Relaxed point defects in Ba3TaAs3O (Pnma)

Each is one defect in a periodic cell, named by the atoms that it adds and removes. Nearby atoms may have rearranged, and its site needn't be the most stable one. Unless it was free, the lattice is the bulk crystal's, which may come from another functional.

Ge in place of one As atom (As23Ba24GeO8Ta8, charge +1, atomic moments summing to 0.8 μB), loosely relaxed in r2SCAN+rVV10:
64
Lattice="6.7468 -11.1126 0 -6.7468 -11.1126 0 0 0 -13.4978" pbc="T T T"
Ta -4.476 -13.894 -12.886
Ta 2.333 -13.774 -12.928
O -2.617 -13.899 -12.771
O 4.178 -13.868 -12.774
Ge 1.539 -16.03 -11.928
As -5.155 -11.746 -11.898
As 1.58 -11.713 -11.885
As 1.593 -4.951 -11.915
Ba 1.486 -19.534 -11.776
Ba 1.5 -8.317 -11.768
Ba -1.828 -16.188 -11.693
Ba -1.754 -11.613 -11.721
Ba 5.06 -11.607 -11.683
As -1.873 -8.309 -11.689
As 4.879 -8.347 -11.684
Ba -1.639 -5.033 -11.718
As 1.525 -19.467 -8.553
As 1.529 -8.337 -8.552
Ba -5.09 -11.636 -8.509
Ba 1.656 -11.612 -8.496
Ba -1.855 -8.335 -8.473
Ba 4.88 -8.34 -8.465
Ba 1.641 -5.058 -8.506
Ba 1.638 -16.201 -8.445
As -1.77 -11.727 -8.354
As -1.807 -4.934 -8.378
As -1.776 -16.062 -8.348
As 4.969 -11.722 -8.33
O 0.764 -13.897 -7.476
O 0.753 -2.789 -7.474
Ta -1.098 -13.891 -7.376
Ta -1.109 -2.782 -7.376
Ta 1.099 -19.457 -6.133
Ta 1.103 -8.337 -6.131
O -0.761 -19.449 -6.02
O -0.757 -8.337 -6.024
As 1.789 -17.277 -5.183
As -4.965 -10.501 -5.153
As 1.786 -10.507 -5.163
As 1.789 -6.178 -5.154
Ba -1.656 -17.183 -4.97
Ba -4.89 -13.902 -5.028
As -1.527 -13.896 -4.955
Ba 1.865 -13.88 -5.047
Ba -1.644 -10.608 -4.979
Ba 5.103 -10.605 -4.972
Ba -1.629 -6.061 -4.989
As -1.538 -2.778 -4.955
Ba 1.742 -17.249 -1.899
As -4.902 -13.896 -1.805
As 1.817 -13.917 -1.793
Ba -5.021 -10.612 -1.784
Ba 1.723 -10.566 -1.826
Ba 1.733 -6.07 -1.791
Ba -1.479 -2.776 -1.756
Ba -1.548 -13.888 -1.741
As -1.553 -17.28 -1.555
As -1.584 -10.492 -1.581
As 5.149 -10.51 -1.575
As -1.606 -6.154 -1.578
O -4.146 -8.338 -0.732
O 2.613 -8.333 -0.729
Ta -2.283 -8.329 -0.615
Ta 4.475 -8.341 -0.609

Ge in place of one As atom (As47Ba48GeO16Ta16, charge -1), loosely relaxed in r2SCAN+rVV10:
128
Lattice="13.4936 11.1126 0 13.4936 -11.1126 0 0 11.1126 -13.4978" pbc="T T T"
Ta 9.023 8.339 -12.878
Ta 22.51 8.335 -12.878
Ta 15.764 8.376 -12.881
Ta 15.766 19.453 -12.884
O 4.136 8.34 -12.776
O 10.882 8.332 -12.767
O 17.64 8.359 -12.776
O 10.881 19.445 -12.772
As 8.33 6.179 -11.91
Ge 15.055 6.215 -11.922
As 21.833 6.176 -11.904
As 1.596 10.495 -11.902
As 8.341 10.5 -11.906
As 21.84 10.498 -11.902
As 15.108 10.581 -11.914
As 15.083 17.3 -11.901
Ba 15.012 2.821 -11.771
Ba 8.268 13.895 -11.769
Ba 15.015 13.887 -11.773
Ba 21.758 13.891 -11.771
As 11.639 2.761 -11.7
As 18.413 2.776 -11.702
Ba 5.022 6.071 -11.72
Ba 11.771 6.057 -11.703
Ba 18.473 6.09 -11.723
Ba 5.025 10.609 -11.719
Ba 11.808 10.583 -11.715
Ba 18.514 10.606 -11.723
Ba 25.27 10.603 -11.72
As 11.651 13.888 -11.695
As 18.409 13.906 -11.696
Ba 11.769 17.175 -11.719
Ba 15.137 6.076 -8.557
Ba 15.142 10.585 -8.563
As 15.024 13.889 -8.553
Ba 15.146 -0.505 -8.524
As 8.279 2.781 -8.548
Ba 11.646 2.786 -8.48
As 15.025 2.776 -8.543
Ba 18.38 2.791 -8.484
As 21.771 2.784 -8.549
Ba 1.648 6.064 -8.523
Ba 8.393 6.064 -8.535
Ba 21.884 6.068 -8.533
Ba 8.399 10.609 -8.535
Ba 21.892 10.607 -8.527
Ba 11.641 13.889 -8.477
Ba 18.382 13.89 -8.476
As 11.714 -0.611 -8.337
As 4.965 6.176 -8.345
As 11.694 6.177 -8.309
As 18.463 6.179 -8.322
As 25.201 6.175 -8.336
As 4.968 10.502 -8.339
As 11.704 10.501 -8.328
As 18.461 10.5 -8.327
O 14.251 -2.776 -7.475
O 7.511 8.337 -7.48
O 14.247 8.337 -7.47
O 21.009 8.338 -7.466
Ta 12.388 -2.776 -7.363
Ta 5.647 8.337 -7.372
Ta 12.386 8.339 -7.357
Ta 19.144 8.339 -7.358
Ta 7.847 2.782 -6.128
Ta 14.595 2.78 -6.126
Ta 21.337 2.779 -6.13
Ta 14.597 13.887 -6.132
O 5.983 2.781 -6.024
O 12.73 2.779 -6.023
O 19.473 2.779 -6.027
O 12.733 13.892 -6.027
As 8.527 0.619 -5.159
As 15.27 0.618 -5.158
As 22.019 0.617 -5.162
As 1.782 4.934 -5.159
As 8.526 4.942 -5.156
As 15.274 4.943 -5.151
As 22.018 4.938 -5.156
As 15.272 11.725 -5.158
Ba 8.611 -2.78 -5.016
Ba 15.351 -2.778 -5.013
Ba 5.089 0.511 -4.969
Ba 11.845 0.509 -4.962
Ba 18.581 0.507 -4.972
Ba 25.342 5.049 -4.963
Ba 5.091 5.052 -4.968
Ba 11.844 5.051 -4.969
Ba 18.586 5.052 -4.972
As 5.224 8.335 -4.954
Ba 8.601 8.333 -5.025
Ba 15.354 8.334 -5.035
Ba 11.843 11.625 -4.97
As 11.961 -2.776 -4.943
As 11.966 8.342 -4.934
As 18.716 8.337 -4.937
As 8.597 -2.777 -1.802
As 15.357 -2.752 -1.838
Ba 1.718 0.519 -1.773
Ba 8.476 0.504 -1.774
Ba 15.221 0.513 -1.768
Ba 21.957 0.502 -1.78
Ba 21.964 5.047 -1.776
Ba 8.469 5.054 -1.774
Ba 15.215 5.054 -1.775
As 8.591 8.337 -1.803
As 15.336 8.34 -1.808
Ba 15.221 -6.028 -1.74
Ba 5.232 -2.774 -1.725
Ba 12.023 -2.804 -1.693
Ba 18.705 -2.776 -1.715
Ba 11.978 8.333 -1.722
As 11.889 -6.196 -1.602
As 5.153 0.603 -1.593
As 11.895 0.618 -1.593
As 18.662 0.64 -1.598
As 25.384 0.603 -1.596
As 5.17 4.926 -1.606
As 11.899 4.941 -1.588
As 18.644 4.958 -1.595
O 16.114 -8.336 -0.727
O 9.356 2.779 -0.722
O 16.115 2.794 -0.724
O 22.84 2.769 -0.725
Ta 11.212 -8.346 -0.622
Ta 4.481 2.774 -0.624
Ta 11.22 2.776 -0.617
Ta 17.977 2.794 -0.619

Ge in place of one As atom (As47Ba48GeO16Ta16, atomic moments summing to 0.4 μB), relaxed in r2SCAN+rVV10:
128
Lattice="13.4936 11.1126 0 13.4936 -11.1126 0 0 11.1126 -13.4978" pbc="T T T"
Ta 9.007 8.339 -12.884
Ta 22.52 8.334 -12.88
Ta 15.793 8.406 -12.906
Ta 15.767 19.45 -12.879
O 4.136 8.34 -12.774
O 10.867 8.332 -12.771
O 17.663 8.359 -12.788
O 10.889 19.444 -12.776
As 8.329 6.176 -11.911
Ge 15.039 6.219 -11.898
As 21.84 6.176 -11.902
As 1.594 10.495 -11.903
As 8.335 10.503 -11.91
As 15.085 10.519 -11.897
As 21.845 10.495 -11.905
As 15.083 17.292 -11.908
Ba 14.998 2.764 -11.765
Ba 8.26 13.894 -11.771
Ba 15.009 13.912 -11.775
Ba 21.754 13.888 -11.773
As 11.637 2.757 -11.697
As 18.394 2.798 -11.695
Ba 11.718 6.04 -11.723
Ba 5.018 6.068 -11.718
Ba 18.531 6.098 -11.698
Ba 5.018 10.616 -11.718
Ba 11.766 10.595 -11.719
Ba 18.54 10.612 -11.709
Ba 25.27 10.595 -11.713
As 11.649 13.888 -11.695
As 18.396 13.896 -11.695
Ba 11.77 17.176 -11.714
As 8.279 2.777 -8.551
As 21.77 2.783 -8.551
As 15.024 13.889 -8.551
Ba 15.146 -0.517 -8.528
Ba 11.639 2.771 -8.473
As 15.023 2.761 -8.544
Ba 18.382 2.783 -8.477
Ba 15.16 6.042 -8.497
Ba 1.647 6.064 -8.53
Ba 8.396 6.061 -8.526
Ba 21.895 6.063 -8.523
Ba 8.399 10.608 -8.527
Ba 15.155 10.601 -8.519
Ba 21.9 10.604 -8.522
Ba 11.637 13.888 -8.474
Ba 18.386 13.891 -8.473
As 11.714 -0.621 -8.335
As 4.965 6.173 -8.339
As 11.718 6.167 -8.341
As 18.471 6.172 -8.325
As 25.202 6.169 -8.335
As 4.965 10.501 -8.338
As 11.718 10.494 -8.34
As 18.469 10.497 -8.33
O 14.253 -2.783 -7.474
O 7.511 8.335 -7.477
O 14.261 8.329 -7.471
O 21.012 8.334 -7.469
Ta 12.39 -2.783 -7.361
Ta 5.647 8.337 -7.372
Ta 12.398 8.331 -7.371
Ta 19.149 8.335 -7.361
Ta 7.851 2.777 -6.13
Ta 14.593 2.773 -6.128
Ta 21.34 2.778 -6.131
Ta 14.594 13.887 -6.132
O 5.987 2.779 -6.024
O 12.73 2.773 -6.021
O 19.476 2.779 -6.026
O 12.73 13.89 -6.025
As 8.531 0.615 -5.164
As 15.272 0.61 -5.164
As 22.023 0.617 -5.164
As 1.784 4.937 -5.164
As 8.527 4.939 -5.154
As 15.28 4.939 -5.164
As 22.019 4.938 -5.157
As 15.274 11.726 -5.16
Ba 8.611 -2.78 -5.021
Ba 15.357 -2.779 -5.033
Ba 5.098 0.509 -4.967
Ba 11.84 0.5 -4.968
Ba 18.589 0.506 -4.975
Ba 11.844 5.046 -4.969
Ba 18.592 5.049 -4.967
Ba 25.331 5.049 -4.973
Ba 5.099 5.051 -4.97
As 5.222 8.335 -4.953
Ba 8.604 8.334 -5.027
As 11.964 8.333 -4.95
Ba 15.352 8.331 -5.021
Ba 11.843 11.619 -4.971
As 11.968 -2.781 -4.94
As 18.714 8.334 -4.943
Ba 15.199 -6.065 -1.813
As 8.591 -2.776 -1.807
As 15.367 -2.767 -1.831
Ba 1.72 0.511 -1.779
Ba 8.468 0.509 -1.785
Ba 15.218 0.526 -1.811
Ba 21.96 0.503 -1.788
Ba 8.464 5.047 -1.776
Ba 21.956 5.043 -1.783
Ba 15.214 5.054 -1.784
As 8.596 8.333 -1.802
As 15.335 8.338 -1.802
Ba 5.229 -2.772 -1.724
Ba 12.006 -2.802 -1.699
Ba 18.728 -2.771 -1.73
Ba 11.978 8.331 -1.728
As 11.888 -6.193 -1.597
As 5.149 0.632 -1.589
As 11.898 0.613 -1.592
As 18.651 0.629 -1.593
As 25.387 0.606 -1.594
As 11.896 4.937 -1.591
As 18.639 4.948 -1.593
As 5.138 4.956 -1.583
O 16.091 -8.322 -0.723
O 9.355 2.776 -0.722
O 16.102 2.783 -0.726
O 22.84 2.769 -0.726
Ta 11.21 -8.35 -0.622
Ta 4.462 2.793 -0.615
Ta 11.219 2.775 -0.618
Ta 17.966 2.784 -0.618
